Relaxed point defects in NbTe2 (C2/m)

Each is one defect in a periodic cell, named by the atoms that it adds and removes. Nearby atoms may have rearranged, and its site needn't be the most stable one. Unless it was free, the lattice is the bulk crystal's, which may come from another functional.

One Te vacancy (Nb18Te35), relaxed in r2SCAN+rVV10:
53
Lattice="0 11.0304 0 9.7272 -16.5455 -0.0345 -15.9287 16.5455 -13.3516" pbc="T T T"
Nb -8.96 9.204 -13.259
Nb -8.96 12.857 -13.259
Nb -15.871 16.546 -13.345
Nb -15.899 20.276 -13.34
Nb -15.899 23.845 -13.34
Te -11.592 12.899 -11.918
Te -11.592 20.192 -11.918
Te -5.156 1.857 -11.508
Te -5.156 9.173 -11.508
Te -5.198 5.515 -11.434
Te -8.276 7.317 -11.402
Te -8.219 11.03 -11.363
Te -8.276 14.744 -11.402
Te -1.036 -1.83 -8.694
Te -1.036 1.83 -8.694
Te -1.04 5.515 -8.708
Te -4.098 3.672 -8.594
Te -4.098 7.358 -8.594
Te -4.083 11.03 -8.593
Te -7.458 9.191 -8.096
Te -7.458 12.87 -8.096
Te -7.459 16.546 -8.094
Nb -0.328 -3.675 -6.793
Nb -0.318 0 -6.766
Nb -0.328 3.675 -6.793
Nb -3.093 1.845 -6.681
Nb -3.093 5.515 -6.7
Nb -3.093 9.185 -6.681
Nb -5.879 7.348 -6.604
Nb -5.863 11.03 -6.604
Nb -5.879 14.713 -6.604
Te 1.264 -5.515 -5.335
Te 1.255 -1.838 -5.279
Te 1.255 1.838 -5.279
Te -2.1 0 -4.775
Te -2.097 3.679 -4.787
Te -2.097 7.351 -4.787
Te -5.159 5.515 -4.687
Te -5.165 9.189 -4.687
Te -5.165 12.871 -4.687
Te 2.011 -3.76 -2.067
Te 2.011 3.76 -2.067
Te 2.148 0 -1.915
Te -1.006 1.835 -1.871
Te -1.003 5.515 -1.934
Te -1.006 9.195 -1.871
Te 5.389 -5.515 -1.392
Te 5.331 -9.21 -1.346
Te 5.331 -1.821 -1.346
Nb 2.738 -2.052 -0.178
Nb 2.738 2.052 -0.178
Nb 2.783 5.515 -0.057
Nb 6.967 -11.03 -0.024
